Relaxed structures from a DFT study of N in place of O at the 180° domain wall on (100) in polar orthorhombic (Pca21) ZrO2

They can include metastable forms and reference structures, such as a clean host or a free molecule. Learned potentials proposed many of the starting structures, and made any amorphous part.

The defect with the wall at one place (NO127Zr64, charge -1), relaxed in r2SCAN+rVV10:
192
Lattice="5.0826 5.0604 0 -5.0826 5.0604 0 0.0006 -0.3005 42.2086" pbc="T T T"
O -1.273 3.911 0.139
O 3.81 3.91 0.139
O -3.851 6.157 0.501
O 1.232 6.157 0.501
Zr -0.188 2.445 1.16
Zr -0.188 7.505 1.16
Zr -2.69 4.8 1.468
Zr 2.393 4.8 1.468
O -1.035 5.904 2.129
O 4.047 5.904 2.129
O 1.116 3.432 2.502
O 1.116 8.492 2.502
O -1.436 3.459 2.765
O -1.436 8.519 2.765
O -3.509 5.834 3.213
O 1.574 5.834 3.213
Zr -0.18 4.806 3.801
Zr -0.18 9.867 3.801
Zr 2.371 2.417 4.108
Zr 2.371 7.478 4.108
O -0.925 1.406 4.705
O -0.925 6.467 4.705
O 1.107 3.781 5.154
O 1.107 8.842 5.154
O -1.434 3.785 5.394
O 3.649 3.786 5.394
O -3.45 6.461 5.87
O 1.632 6.461 5.87
Zr -0.177 2.413 6.443
Zr -0.177 7.474 6.442
Zr -2.715 4.779 6.754
Zr 2.367 4.779 6.754
O -0.9 5.782 7.317
O 4.182 5.782 7.317
O 1.112 3.402 7.8
O 1.112 8.462 7.8
O -1.431 3.403 8.028
O -1.432 8.463 8.028
O -3.446 5.776 8.509
O 1.637 5.776 8.51
Zr -0.17 4.759 9.084
Zr -0.17 9.82 9.083
Zr 2.368 2.398 9.396
Zr 2.368 7.458 9.396
O -0.912 1.374 9.956
O -0.912 6.434 9.956
O 1.107 3.755 10.436
O 1.107 8.815 10.436
O -1.431 3.746 10.678
O 3.652 3.746 10.678
O -3.464 6.425 11.12
O 1.618 6.425 11.12
Zr -0.173 2.366 11.73
Zr -0.172 7.426 11.73
Zr -2.724 4.757 12.037
Zr 2.359 4.757 12.037
O -0.968 5.78 12.622
O 4.115 5.78 12.622
O 1.111 3.387 13.06
O 1.111 8.448 13.06
O -1.426 3.37 13.329
O -1.426 8.43 13.329
O -3.582 5.825 13.694
O 1.501 5.825 13.694
Zr -0.142 4.716 14.377
Zr -0.142 9.777 14.377
Zr 2.363 2.349 14.672
Zr 2.363 7.409 14.672
O -1.322 6.047 15.337
O 3.761 6.047 15.338
O -3.826 3.787 15.689
O 1.256 3.787 15.689
O -1.267 3.572 15.956
O -1.267 8.632 15.956
O 1.306 1.304 16.286
O 1.307 6.365 16.286
Zr -2.371 5.006 17.01
Zr 2.712 5.006 17.011
Zr 0.14 2.639 17.304
Zr 0.141 7.7 17.306
O -1.516 1.542 17.929
O -1.516 6.603 17.93
O -3.662 3.995 18.318
O 1.42 3.994 18.318
O -1.116 3.969 18.58
O 3.968 3.971 18.581
O 0.959 1.578 19.005
O 0.96 6.637 19.003
Zr -2.364 2.606 19.642
Zr 2.719 2.606 19.644
Zr -4.916 4.999 19.956
Zr 0.166 4.993 19.951
O -1.634 5.986 20.504
O 3.447 5.987 20.503
O -3.658 3.606 20.969
O 1.422 3.603 20.972
O -1.111 3.606 21.202
O -1.115 8.669 21.198
O 0.895 0.927 21.683
O 0.901 5.984 21.67
Zr -2.371 4.952 22.288
Zr 2.705 4.953 22.281
Zr 0.155 2.605 22.611
Zr 0.162 7.66 22.59
O -1.661 1.585 23.117
O -1.659 6.656 23.109
O -3.665 3.967 23.617
O 1.43 3.964 23.634
O -1.134 3.944 23.835
O 3.971 3.964 23.828
O 0.877 1.579 24.331
O 0.875 6.648 24.298
Zr -2.394 2.576 24.912
Zr 2.712 2.586 24.904
Zr -4.916 4.95 25.233
Zr 0.173 4.968 25.29
O -1.724 5.917 25.738
O 3.449 5.949 25.746
O 1.424 3.499 26.278
O -3.651 3.6 26.257
O -1.124 3.544 26.487
O -1.119 8.621 26.456
O 0.859 0.863 27.016
N 0.873 5.932 26.984
Zr -2.372 4.929 27.533
Zr 2.655 4.966 27.51
Zr 0.161 7.607 27.83
Zr 0.171 2.571 27.863
O -1.645 1.564 28.43
O -1.707 6.641 28.405
O -3.637 3.928 28.922
O 1.435 3.919 28.946
O -1.106 3.944 29.129
O 3.963 3.936 29.161
O 0.868 1.559 29.661
O 0.867 6.633 29.689
Zr -2.372 2.552 30.159
Zr 2.716 2.559 30.164
Zr -4.916 4.903 30.474
Zr 0.179 4.915 30.487
O -1.663 5.908 31.059
O 3.412 5.913 31.07
O -3.645 3.54 31.57
O 1.438 3.538 31.575
O -1.103 3.53 31.768
O -1.103 8.593 31.782
O 0.881 0.838 32.296
O 0.878 5.894 32.306
Zr -2.368 4.902 32.795
Zr 2.717 4.902 32.804
Zr 0.179 2.541 33.121
Zr 0.179 7.603 33.124
O -1.649 1.531 33.706
O -1.651 6.591 33.703
O -3.638 3.898 34.205
O 1.445 3.897 34.208
O -1.101 3.904 34.412
O 3.982 3.902 34.417
O 0.893 1.528 34.923
O 0.894 6.59 34.925
Zr -2.358 2.522 35.444
Zr 2.723 2.519 35.444
Zr -4.893 4.882 35.761
Zr 0.189 4.881 35.759
O -1.63 5.895 36.353
O 3.453 5.896 36.354
O -3.635 3.513 36.835
O 1.448 3.513 36.835
O -1.094 3.512 37.064
O -1.094 8.573 37.065
O 0.929 0.825 37.53
O 0.928 5.884 37.53
Zr -2.358 4.883 38.09
Zr 2.724 4.883 38.09
Zr 0.195 2.496 38.399
Zr 0.195 7.556 38.399
O -1.562 1.464 39.016
O -1.562 6.525 39.016
O -3.632 3.839 39.459
O 1.451 3.838 39.459
O -1.101 3.869 39.717
O 3.982 3.869 39.718
O 1.046 1.399 40.104
O 1.046 6.459 40.104
Zr -2.376 2.496 40.732
Zr 2.706 2.496 40.733
Zr -4.88 4.851 41.039
Zr 0.202 4.851 41.039
O -1.221 1.137 41.731
O -1.221 6.197 41.731
O 1.284 3.387 42.083
O 1.284 8.448 42.083

The defect with the wall at one place (NO127Zr64, charge -1), relaxed in r2SCAN+rVV10:
192
Lattice="5.0826 5.0604 0 -5.0826 5.0604 0 0.0006 -0.3005 42.2086" pbc="T T T"
O -1.291 3.89 0.13
O 3.791 3.89 0.13
O -3.863 6.158 0.462
O 1.219 6.158 0.462
Zr -0.185 2.457 1.173
Zr -0.185 7.517 1.173
Zr -2.694 4.825 1.467
Zr 2.388 4.825 1.467
O -1.041 5.923 2.107
O 4.042 5.923 2.107
O 1.108 3.472 2.488
O 1.108 8.532 2.488
O -1.439 3.494 2.754
O -1.439 8.554 2.754
O -3.514 5.887 3.181
O 1.569 5.887 3.181
Zr -0.19 4.859 3.806
Zr 4.893 4.858 3.806
Zr 2.364 2.47 4.115
Zr 2.364 7.53 4.115
O -0.919 1.477 4.679
O -0.919 6.537 4.679
O 1.105 3.857 5.141
O 1.105 8.918 5.141
O -1.441 3.858 5.373
O 3.641 3.858 5.373
O -3.45 6.541 5.854
O 1.633 6.541 5.854
Zr -0.178 2.508 6.446
Zr -0.178 7.568 6.446
Zr -2.712 4.864 6.762
Zr 2.371 4.863 6.764
O -0.889 5.869 7.285
O 4.194 5.869 7.285
O 1.108 3.499 7.795
O 1.108 8.56 7.795
O -1.432 3.506 8
O -1.433 8.565 8.002
O -3.421 5.879 8.502
O 1.662 5.881 8.501
Zr -0.173 4.882 9.081
Zr 4.91 4.882 9.083
Zr 2.372 2.513 9.409
Zr 2.372 7.58 9.404
O -0.871 1.532 9.911
O -0.87 6.591 9.91
O -3.968 3.908 10.438
O 1.112 3.905 10.435
O -1.433 3.9 10.632
O 3.653 3.897 10.629
O -3.412 6.592 11.146
O 1.665 6.596 11.134
Zr -0.169 2.549 11.727
Zr -0.162 7.608 11.72
Zr 2.376 4.9 12.036
Zr -2.7 4.893 12.057
O -0.87 0.836 12.538
O -0.868 5.907 12.547
O 1.119 3.528 13.068
O 1.108 8.591 13.085
O -1.41 3.554 13.271
O -1.433 8.595 13.264
O 1.673 5.905 13.747
O -3.412 5.913 13.78
Zr 4.911 4.911 14.345
Zr -0.148 4.92 14.353
Zr 2.374 2.55 14.675
Zr 2.366 7.592 14.733
O -0.814 1.583 15.176
O -0.905 6.612 15.183
O 1.109 3.9 15.702
O -3.967 4.001 15.722
O 3.659 3.938 15.896
O -1.418 3.954 15.927
N 1.669 6.629 16.427
O 1.684 1.577 16.459
Zr -0.169 2.57 16.975
Zr -0.114 7.594 16.952
Zr -2.713 4.928 17.306
Zr 2.38 4.953 17.273
O -0.835 0.859 17.848
O -0.898 5.936 17.872
O 1.096 3.57 18.363
O 1.107 8.639 18.387
O -1.434 3.556 18.574
O 3.661 3.565 18.605
O -3.412 5.94 19.101
O 1.671 5.927 19.128
Zr -0.169 4.947 19.602
Zr 4.909 4.941 19.607
Zr -2.721 2.582 19.93
Zr 2.375 2.593 19.917
O -0.886 1.585 20.507
O -0.879 6.64 20.517
O -3.978 3.958 21.014
O 1.105 3.957 21.008
O -1.436 3.966 21.218
O 3.647 3.963 21.232
O 1.649 1.594 21.73
O 1.652 6.66 21.74
Zr -0.172 2.597 22.242
Zr -0.174 7.657 22.251
Zr -2.723 4.957 22.563
Zr 2.36 4.956 22.566
O -0.911 0.924 23.163
O -0.914 5.984 23.166
O 1.095 3.606 23.64
O 1.095 8.668 23.643
O -1.44 3.604 23.874
O 3.643 3.606 23.879
O -3.464 5.986 24.339
O 1.618 5.985 24.342
Zr -0.183 4.991 24.895
Zr 4.902 4.994 24.895
Zr -2.735 2.605 25.204
Zr 2.348 2.605 25.205
O -0.977 1.575 25.838
O -0.977 6.635 25.839
O -3.984 3.968 26.263
O 1.099 3.968 26.263
O -1.437 3.991 26.529
O 3.646 3.991 26.53
O 1.498 1.54 26.914
O 1.499 6.601 26.915
Zr -0.157 2.637 27.544
Zr -0.157 7.697 27.544
Zr -2.729 5.005 27.838
Zr 2.354 5.005 27.838
O -1.323 1.302 28.559
O -1.323 6.362 28.559
O 1.248 3.571 28.887
O 1.248 8.632 28.887
O -1.276 3.784 29.159
O 3.807 3.784 29.16
O -3.777 6.046 29.505
O 1.306 6.046 29.505
Zr -2.382 2.349 30.178
Zr -2.382 7.409 30.178
Zr 0.124 4.717 30.471
Zr 0.124 9.778 30.471
O -1.515 5.829 31.153
O 3.568 5.829 31.153
O 1.407 3.37 31.513
O 1.407 8.431 31.513
O -1.13 3.391 31.79
O -1.13 8.452 31.791
O 0.956 0.723 32.216
O 0.956 5.784 32.216
Zr -2.377 4.759 32.814
Zr 2.705 4.759 32.814
Zr 0.155 2.364 33.117
Zr 0.155 7.424 33.117
O -1.627 6.419 33.731
O 3.456 6.418 33.731
O -3.672 3.745 34.162
O 1.411 3.745 34.162
O -1.127 3.75 34.419
O 3.955 3.75 34.419
O 0.909 1.367 34.877
O 0.909 6.428 34.877
Zr -2.387 2.399 35.458
Zr -2.387 7.459 35.458
Zr -4.928 4.761 35.762
Zr 0.155 4.761 35.762
O -1.631 5.794 36.352
O 3.451 5.794 36.352
O -3.668 3.412 36.808
O 1.415 3.412 36.808
O -1.13 3.415 37.065
O -1.13 8.475 37.065
O 0.915 0.742 37.498
O 0.915 5.802 37.498
Zr -2.385 4.798 38.103
Zr 2.697 4.797 38.103
Zr 0.166 2.403 38.406
Zr 0.166 7.463 38.406
O -1.583 1.376 39.014
O -1.583 6.436 39.014
O -3.669 3.768 39.436
O 1.414 3.768 39.436
O -1.132 3.791 39.713
O 3.95 3.791 39.714
O 1.028 1.333 40.076
O 1.028 6.393 40.076
Zr -2.414 2.443 40.749
Zr 2.669 2.443 40.75
Zr -4.921 4.812 41.041
Zr 0.161 4.812 41.041
O -1.234 1.114 41.725
O -1.234 6.174 41.725
O 1.268 3.377 42.066
O 1.268 8.437 42.066

The defect with the wall at one place (NO127Zr64, charge -1), relaxed in r2SCAN+rVV10:
192
Lattice="5.0826 5.0604 0 -5.0826 5.0604 0 0.0006 -0.3005 42.2086" pbc="T T T"
O -1.273 3.909 0.134
O 3.81 3.909 0.134
O -3.853 6.158 0.491
O 1.23 6.158 0.491
Zr -0.19 2.444 1.166
Zr -0.19 7.504 1.165
Zr -2.693 4.799 1.472
Zr 2.389 4.799 1.472
O -1.037 5.901 2.119
O 4.045 5.901 2.119
O 1.113 3.429 2.497
O 1.113 8.49 2.497
O -1.439 3.459 2.761
O -1.439 8.519 2.761
O -3.512 5.833 3.203
O 1.57 5.833 3.203
Zr -0.183 4.804 3.806
Zr -0.183 9.864 3.806
Zr 2.368 2.415 4.113
Zr 2.368 7.476 4.113
O -0.927 1.406 4.695
O -0.927 6.466 4.695
O 1.104 3.781 5.149
O 1.104 8.842 5.149
O -1.437 3.782 5.389
O 3.645 3.782 5.388
O -3.453 6.459 5.861
O 1.629 6.459 5.861
Zr -0.181 2.412 6.447
Zr -0.18 7.473 6.447
Zr -2.718 4.778 6.759
Zr 2.365 4.778 6.759
O -0.902 5.779 7.307
O 4.18 5.779 7.307
O 1.109 3.398 7.796
O 1.109 8.459 7.795
O -1.435 3.404 8.023
O -1.435 8.463 8.023
O -3.449 5.775 8.5
O 1.634 5.775 8.5
Zr -0.173 4.757 9.089
Zr -0.173 9.817 9.088
Zr 2.365 2.396 9.401
Zr 2.365 7.456 9.402
O -0.914 1.374 9.946
O -0.916 6.433 9.946
O 1.104 3.755 10.433
O 1.104 8.816 10.432
O -1.434 3.742 10.674
O 3.649 3.742 10.672
O -3.468 6.423 11.111
O 1.613 6.421 11.109
Zr -0.176 2.364 11.736
Zr -0.176 7.424 11.735
Zr -2.728 4.756 12.042
Zr 2.353 4.753 12.042
O -0.973 5.777 12.611
O 4.108 5.777 12.61
O 1.105 3.385 13.061
O 1.106 8.446 13.055
O -1.431 3.371 13.325
O -1.433 8.427 13.325
O -3.594 5.827 13.683
O 1.491 5.827 13.677
Zr -0.146 4.718 14.383
Zr -0.149 9.774 14.38
Zr 2.35 2.347 14.683
Zr 2.357 7.409 14.673
O -1.336 6.041 15.328
O 3.747 6.041 15.324
O -3.834 3.788 15.683
O 1.245 3.789 15.693
O -1.275 3.568 15.954
O -1.281 8.63 15.951
O 1.296 1.306 16.285
O 1.294 6.36 16.26
Zr -2.376 5 17.021
Zr 2.697 5.004 17.012
Zr 0.129 2.645 17.323
Zr 0.136 7.697 17.299
O -1.523 1.532 17.924
O -1.522 6.603 17.922
O -3.676 3.992 18.308
O 1.423 3.987 18.328
O -1.139 3.951 18.586
O 3.968 3.974 18.575
O 0.957 1.571 19.003
O 0.964 6.63 18.956
Zr -2.388 2.594 19.643
Zr 2.719 2.61 19.632
Zr -4.915 4.995 19.945
Zr 0.174 5.015 20.005
O -1.689 5.968 20.498
O 3.494 6.002 20.508
O 1.419 3.543 20.983
O -3.652 3.647 20.959
O -1.124 3.587 21.228
O -1.119 8.66 21.192
O 0.883 0.912 21.724
N 0.908 5.992 21.676
Zr 2.661 5 22.237
Zr -2.371 4.963 22.262
Zr 0.17 2.603 22.584
Zr 0.161 7.64 22.55
O -1.689 6.666 23.142
O -1.628 1.587 23.169
O -3.64 3.954 23.64
O 1.433 3.949 23.663
O -1.108 3.974 23.861
O 3.964 3.966 23.891
O 0.879 1.584 24.382
O 0.876 6.655 24.404
Zr -2.371 2.581 24.886
Zr 2.718 2.589 24.89
Zr -4.917 4.936 25.199
Zr 0.178 4.946 25.214
O -1.659 5.941 25.789
O 3.415 5.945 25.799
O -3.647 3.573 26.294
O 1.437 3.571 26.3
O -1.104 3.559 26.494
O -1.104 8.623 26.507
O 0.879 0.869 27.026
O 0.877 5.926 27.034
Zr -2.368 4.933 27.521
Zr 2.717 4.932 27.53
Zr 0.176 2.573 27.849
Zr 0.176 7.636 27.851
O -1.657 1.567 28.428
O -1.659 6.627 28.425
O -3.638 3.93 28.935
O 1.444 3.928 28.938
O -1.101 3.939 29.131
O 3.982 3.937 29.135
O 0.879 1.564 29.66
O 0.879 6.625 29.662
Zr -2.36 2.553 30.166
Zr 2.722 2.551 30.166
Zr -4.9 4.913 30.491
Zr 0.183 4.912 30.489
O -1.658 5.907 31.06
O 3.425 5.909 31.061
O -3.639 3.537 31.57
O 1.444 3.536 31.57
O -1.096 3.531 31.767
O -1.096 8.591 31.768
O 0.889 0.837 32.291
O 0.888 5.896 32.291
Zr -2.36 4.897 32.806
Zr 2.722 4.897 32.805
Zr 0.183 2.54 33.129
Zr 0.183 7.6 33.128
O -1.645 1.529 33.697
O -1.645 6.59 33.697
O -3.635 3.897 34.202
O 1.448 3.898 34.202
O -1.097 3.9 34.409
O 3.985 3.9 34.409
O 0.898 1.526 34.915
O 0.898 6.586 34.915
Zr -2.356 2.519 35.449
Zr 2.727 2.519 35.449
Zr -4.891 4.881 35.765
Zr 0.192 4.881 35.765
O -1.628 5.893 36.345
O 3.455 5.893 36.345
O -3.633 3.51 36.829
O 1.449 3.51 36.829
O -1.092 3.512 37.059
O -1.092 8.573 37.059
O 0.931 0.824 37.521
O 0.931 5.884 37.521
Zr -2.358 4.879 38.095
Zr 2.725 4.879 38.095
Zr 0.194 2.492 38.404
Zr 0.194 7.553 38.404
O -1.563 1.464 39.007
O -1.563 6.524 39.007
O -3.632 3.838 39.453
O 1.45 3.838 39.453
O -1.102 3.866 39.713
O 3.981 3.867 39.713
O 1.045 1.396 40.095
O 1.045 6.457 40.095
Zr -2.378 2.496 40.737
Zr 2.704 2.496 40.737
Zr -4.882 4.851 41.044
Zr 0.201 4.851 41.044
O -1.221 1.137 41.721
O -1.221 6.197 41.721
O 1.285 3.386 42.078
O 1.285 8.447 42.078

The defect with the wall at one place (NO127Zr64, charge -1), relaxed in r2SCAN+rVV10:
192
Lattice="5.0826 5.0604 0 -5.0826 5.0604 0 0.0006 -0.3005 42.2086" pbc="T T T"
O -1.275 3.9 0.136
O 3.808 3.9 0.136
O -3.852 6.163 0.478
O 1.231 6.163 0.478
Zr -0.172 2.462 1.17
Zr -0.172 7.522 1.17
Zr -2.68 4.828 1.466
Zr 2.403 4.828 1.466
O -1.03 5.931 2.119
O 4.052 5.931 2.119
O 1.12 3.477 2.495
O 1.12 8.537 2.495
O -1.427 3.498 2.763
O -1.427 8.558 2.763
O -3.502 5.889 3.195
O 1.58 5.889 3.195
Zr -0.178 4.863 3.805
Zr 4.905 4.863 3.805
Zr 2.374 2.473 4.114
Zr 2.374 7.534 4.113
O -0.912 1.477 4.693
O -0.912 6.537 4.693
O 1.115 3.857 5.148
O 1.115 8.917 5.148
O -1.431 3.86 5.386
O 3.652 3.86 5.385
O -3.444 6.541 5.865
O 1.639 6.541 5.864
Zr -0.169 2.507 6.446
Zr -0.169 7.567 6.446
Zr -2.705 4.865 6.761
Zr 2.378 4.865 6.761
O -0.888 5.874 7.301
O 4.194 5.874 7.301
O 1.116 3.503 7.8
O 1.116 8.563 7.8
O -1.425 3.507 8.018
O -1.425 8.567 8.017
O -3.424 5.883 8.509
O 1.659 5.883 8.509
Zr -0.167 4.883 9.085
Zr 4.916 4.882 9.084
Zr 2.375 2.515 9.404
Zr 2.375 7.575 9.405
O -0.88 1.519 9.933
O -0.882 6.579 9.933
O -3.965 3.9 10.438
O 1.117 3.899 10.438
O -1.426 3.89 10.656
O 3.658 3.891 10.655
O -3.431 6.584 11.141
O 1.651 6.583 11.139
Zr -0.162 2.538 11.729
Zr -0.162 7.599 11.729
Zr -2.707 4.898 12.043
Zr 2.375 4.895 12.044
O -0.901 0.858 12.579
O -0.899 5.918 12.578
O 1.115 3.533 13.073
O 1.116 8.595 13.07
O 3.659 3.548 13.307
O -1.421 3.552 13.308
O -3.457 5.927 13.748
O 1.627 5.928 13.743
Zr -0.162 4.926 14.376
Zr 4.916 4.927 14.378
Zr 2.361 2.534 14.688
Zr 2.368 7.598 14.68
O -0.968 6.566 15.249
O -0.963 1.512 15.252
O -3.965 3.909 15.693
O 1.114 3.907 15.7
O -1.42 3.919 15.968
O 3.663 3.912 15.957
O 1.501 1.467 16.324
O 1.5 6.528 16.296
Zr -0.143 2.576 17.048
Zr -0.134 7.626 17.019
Zr -2.715 4.937 17.319
Zr 2.36 4.944 17.304
O -1.334 1.243 17.969
O -1.335 6.317 17.971
O 1.252 3.52 18.334
O 1.234 8.581 18.319
O -1.302 3.709 18.604
O 3.807 3.735 18.584
O 1.28 6.011 18.844
O -3.8 6.014 18.905
Zr -2.387 7.371 19.636
Zr -2.428 2.283 19.663
Zr 0.127 9.745 19.925
Zr 0.144 4.703 19.988
O -1.591 5.75 20.558
O 3.597 5.792 20.566
O 1.427 8.458 20.94
O 1.402 3.272 20.963
O -1.13 8.4 21.202
O -1.133 3.335 21.25
N 0.982 5.783 21.587
O -4.15 5.737 21.681
Zr 2.665 4.753 22.23
Zr -2.376 4.718 22.262
Zr 0.163 7.364 22.535
Zr 0.161 2.326 22.575
O -1.655 6.398 23.166
O 3.472 6.381 23.193
O -3.654 3.7 23.621
O 1.419 3.701 23.634
O -1.116 3.724 23.87
O -1.124 8.782 23.893
O 0.901 1.332 24.363
O 0.897 6.396 24.371
Zr -2.38 2.356 24.885
Zr -2.371 7.425 24.885
Zr 0.166 4.714 25.206
Zr 0.153 9.767 25.192
O -1.648 5.733 25.795
O 3.427 5.736 25.806
O 1.43 3.365 26.288
O 1.427 8.425 26.283
O -1.116 3.352 26.499
O -1.115 8.415 26.51
O -4.205 5.733 27.016
O 0.877 5.732 27.02
Zr -2.374 4.743 27.52
Zr 2.712 4.741 27.528
Zr 0.17 2.374 27.845
Zr 0.17 7.436 27.848
O -1.665 6.439 28.428
O 3.419 6.439 28.431
O -3.651 3.749 28.928
O 1.431 3.748 28.93
O -1.109 3.76 29.13
O 3.974 3.758 29.134
O 0.876 1.389 29.657
O 0.877 6.45 29.657
Zr -2.371 2.392 30.164
Zr -2.373 7.45 30.165
Zr -4.912 4.746 30.488
Zr 0.17 4.745 30.486
O -1.661 5.755 31.059
O 3.422 5.756 31.06
O 1.436 3.39 31.567
O 1.436 8.45 31.567
O -1.108 3.384 31.768
O -1.108 8.444 31.77
O 0.878 0.698 32.288
O 0.877 5.758 32.288
Zr -2.368 4.768 32.805
Zr 2.715 4.768 32.805
Zr 0.176 2.404 33.128
Zr 0.176 7.464 33.127
O -1.657 6.466 33.698
O 3.426 6.466 33.698
O -3.647 3.78 34.199
O 1.435 3.78 34.199
O -1.106 3.783 34.409
O 3.977 3.783 34.409
O 0.892 1.414 34.914
O 0.893 6.475 34.914
Zr -2.369 2.421 35.449
Zr -2.369 7.481 35.449
Zr -4.904 4.778 35.765
Zr 0.179 4.778 35.765
O -1.633 5.802 36.345
O 3.45 5.802 36.345
O -3.642 3.424 36.828
O 1.441 3.424 36.828
O -1.105 3.427 37.062
O -1.105 8.488 37.062
O 0.92 0.746 37.52
O 0.92 5.807 37.52
Zr -2.365 4.811 38.096
Zr 2.718 4.811 38.096
Zr 0.188 2.422 38.405
Zr 0.188 7.482 38.405
O -1.572 1.396 39.016
O -1.572 6.457 39.016
O -3.646 3.787 39.449
O 1.436 3.787 39.449
O -1.111 3.808 39.715
O 3.972 3.808 39.715
O 1.039 1.355 40.093
O 1.038 6.415 40.093
Zr -2.393 2.457 40.744
Zr 2.69 2.457 40.744
Zr -4.901 4.822 41.04
Zr 0.182 4.822 41.04
O -1.222 1.121 41.734
O -1.222 6.181 41.734
O 1.285 3.384 42.076
O 1.285 8.445 42.076

The defect with the wall at one place (NO127Zr64, charge -1), relaxed in r2SCAN+rVV10:
192
Lattice="5.0826 5.0604 0 -5.0826 5.0604 0 0.0006 -0.3005 42.2086" pbc="T T T"
O -1.275 3.906 0.133
O 3.808 3.906 0.133
O -3.853 6.156 0.489
O 1.23 6.156 0.489
Zr -0.188 2.445 1.166
Zr -0.188 7.505 1.166
Zr -2.691 4.801 1.472
Zr 2.392 4.801 1.472
O -1.033 5.901 2.118
O 4.05 5.901 2.118
O 1.116 3.431 2.497
O 1.116 8.492 2.497
O -1.435 3.46 2.759
O -1.435 8.52 2.759
O -3.505 5.835 3.205
O 1.577 5.835 3.205
Zr -0.178 4.806 3.806
Zr -0.178 9.866 3.806
Zr 2.375 2.418 4.115
Zr 2.375 7.479 4.115
O -0.914 1.414 4.693
O -0.914 6.475 4.693
O 1.112 3.788 5.151
O 1.112 8.848 5.151
O -1.43 3.79 5.385
O 3.653 3.79 5.384
O -3.436 6.468 5.868
O 1.647 6.468 5.868
Zr -0.17 2.421 6.447
Zr -0.17 7.482 6.447
Zr -2.704 4.783 6.763
Zr 2.378 4.783 6.762
O -0.877 5.779 7.301
O 4.205 5.778 7.301
O 1.121 3.405 7.802
O 1.121 8.465 7.803
O -1.423 3.407 8.014
O -1.424 8.467 8.013
O -3.416 5.776 8.516
O 1.667 5.776 8.515
Zr -0.158 4.766 9.085
Zr -0.158 9.825 9.085
Zr 2.386 2.406 9.407
Zr 2.386 7.466 9.408
O -0.866 1.405 9.928
O -0.866 6.465 9.928
O 1.124 3.774 10.443
O 1.124 8.836 10.444
O -1.415 3.767 10.65
O 3.668 3.768 10.649
O 1.679 6.456 11.149
O -3.404 6.456 11.151
Zr -0.153 2.395 11.726
Zr -0.154 7.456 11.728
Zr -2.694 4.758 12.047
Zr 2.39 4.758 12.049
O -0.863 5.754 12.565
O 4.221 5.755 12.567
O 1.132 3.372 13.076
O 1.133 8.433 13.079
O -1.408 3.388 13.291
O -1.41 8.444 13.29
O -3.414 5.749 13.777
O 1.671 5.753 13.773
Zr -0.142 4.736 14.369
Zr -0.145 9.799 14.373
Zr 2.389 2.368 14.69
Zr 2.397 7.444 14.687
O -0.879 1.361 15.222
O -0.884 6.413 15.216
O 1.133 3.739 15.705
O 1.142 8.813 15.715
O 3.687 3.724 15.931
O -1.401 3.73 15.956
O -3.419 6.416 16.401
O 1.63 6.408 16.358
Zr -0.147 2.36 17.05
Zr -0.142 7.415 17.006
Zr 2.381 4.738 17.291
Zr -2.678 4.732 17.353
O -0.948 5.803 17.921
O 4.126 5.764 17.881
O 1.131 3.402 18.333
O 1.123 8.43 18.346
O -1.393 3.39 18.625
O -1.419 8.418 18.589
O -3.629 5.828 18.938
O 1.561 5.825 18.881
Zr -0.039 4.812 19.729
Zr -0.154 9.758 19.651
Zr 2.354 2.319 19.912
Zr 2.355 7.395 19.976
O -1.445 5.966 20.594
O 3.774 6.036 20.634
O 1.24 3.677 20.954
O -3.828 3.806 20.971
O -1.291 8.594 21.212
O -1.275 3.543 21.279
N 1.165 6.256 21.43
O 1.274 1.257 21.581
Zr 2.613 5.005 22.216
Zr -2.407 4.964 22.277
Zr 0.125 7.634 22.51
Zr 0.1 2.571 22.553
O -1.553 1.486 23.235
O -1.539 6.552 23.223
O -3.681 3.919 23.606
O 1.389 3.916 23.593
O -1.143 3.918 23.895
O 3.935 3.924 23.901
O 0.938 1.508 24.309
O 0.949 6.569 24.304
Zr -2.392 2.546 24.888
Zr 2.699 2.557 24.871
Zr -4.947 4.922 25.184
Zr 0.147 4.936 25.19
O -1.64 5.947 25.815
O 3.441 5.948 25.826
O -3.679 3.559 26.263
O 1.407 3.564 26.257
O -1.132 3.55 26.507
O -1.133 8.609 26.511
O 0.885 0.87 26.995
O 0.885 5.933 26.992
Zr -2.39 4.918 27.519
Zr 2.693 4.914 27.523
Zr 0.149 2.552 27.835
Zr 0.15 7.615 27.84
O -1.663 1.537 28.434
O -1.662 6.598 28.433
O -3.665 3.906 28.918
O 1.416 3.904 28.915
O -1.126 3.917 29.134
O 3.957 3.916 29.136
O 0.869 1.537 29.645
O 0.871 6.596 29.644
Zr -2.381 2.533 30.162
Zr 2.7 2.531 30.162
Zr -4.922 4.896 30.484
Zr 0.16 4.895 30.482
O -1.671 5.895 31.06
O 3.412 5.896 31.061
O -3.66 3.523 31.56
O 1.422 3.524 31.559
O -1.117 3.516 31.767
O -1.118 8.576 31.768
O 0.874 0.826 32.282
O 0.873 5.886 32.282
Zr -2.379 4.884 32.803
Zr 2.704 4.885 32.802
Zr 0.165 2.525 33.124
Zr 0.165 7.585 33.124
O -1.659 1.514 33.695
O -1.659 6.574 33.695
O -3.652 3.884 34.196
O 1.431 3.883 34.196
O -1.114 3.886 34.408
O 3.968 3.886 34.408
O 0.885 1.512 34.91
O 0.885 6.572 34.91
Zr -2.371 2.507 35.447
Zr 2.712 2.507 35.447
Zr -4.906 4.869 35.763
Zr 0.177 4.869 35.763
O -1.639 5.883 36.343
O 3.443 5.883 36.343
O -3.646 3.5 36.825
O 1.437 3.5 36.825
O -1.105 3.503 37.059
O -1.105 8.563 37.059
O 0.921 0.815 37.517
O 0.921 5.876 37.517
Zr -2.368 4.872 38.094
Zr 2.714 4.872 38.094
Zr 0.185 2.484 38.403
Zr 0.185 7.545 38.403
O -1.57 1.454 39.006
O -1.57 6.515 39.006
O -3.64 3.83 39.451
O 1.442 3.83 39.451
O -1.109 3.859 39.713
O 3.974 3.859 39.713
O 1.04 1.389 40.092
O 1.04 6.45 40.092
Zr -2.385 2.489 40.737
Zr 2.698 2.489 40.737
Zr -4.888 4.845 41.044
Zr 0.195 4.845 41.044
O -1.223 1.134 41.721
O -1.223 6.194 41.721
O 1.282 3.384 42.077
O 1.282 8.444 42.077
